Relaxed structures from a DFT study of a stack of MoS2, WS2 and WS2 (bottom to top) in AbA BcB CbC stacking; sites lettered from the bottom, anions in capitals, strained to a common lattice

They can include metastable forms, forms that only their symmetry keeps from distorting, and reference structures, such as a clean host or a free molecule. Many lattices were held, and may come from another functional.

A free-standing sheet (1 Mo, 6 S and 2 W atoms), relaxed in r2SCAN+rVV10:
9
Lattice="2.7476 -1.5863 0 2.7476 1.5863 0 0 0 30" pbc="T T F"
S 0 0 7.19
Mo 1.832 0 8.748
S 0 0 10.306
S 1.832 0 13.422
W 3.663 0 14.986
S 1.832 0 16.552
S 3.663 0 19.687
W 1.832 0 21.252
S 3.663 0 22.817

A free-standing sheet (1 Mo, 6 S and 2 W atoms), relaxed in rev-vdW-DF2:
9
Lattice="2.7435 -1.584 0 2.7435 1.584 0 0 0 30" pbc="T T F"
S 0 0 7.227
Mo 1.829 0 8.796
S 0 0 10.367
S 1.829 0 13.403
W 3.658 0 14.982
S 1.829 0 16.564
S 3.658 0 19.621
W 1.829 0 21.202
S 3.658 0 22.781

A free-standing sheet (1 Mo, 6 S and 2 W atoms), relaxed in optB86b-vdW:
9
Lattice="2.7419 -1.583 0 2.7419 1.583 0 0 0 30" pbc="T T F"
S 0 0 7.206
Mo 1.828 0 8.775
S 0 0 10.347
S 1.828 0 13.402
W 3.656 0 14.983
S 1.828 0 16.564
S 3.656 0 19.64
W 1.828 0 21.222
S 3.656 0 22.801

A free-standing sheet (1 Mo, 6 S and 2 W atoms), relaxed in LDA:
9
Lattice="2.7085 -1.5637 0 2.7085 1.5637 0 0 0 30" pbc="T T F"
S 0 0 7.384
Mo 1.806 0 8.938
S 0 0 10.494
S 1.806 0 13.412
W 3.611 0 14.978
S 1.806 0 16.547
S 3.611 0 19.492
W 1.806 0 21.06
S 3.611 0 22.626
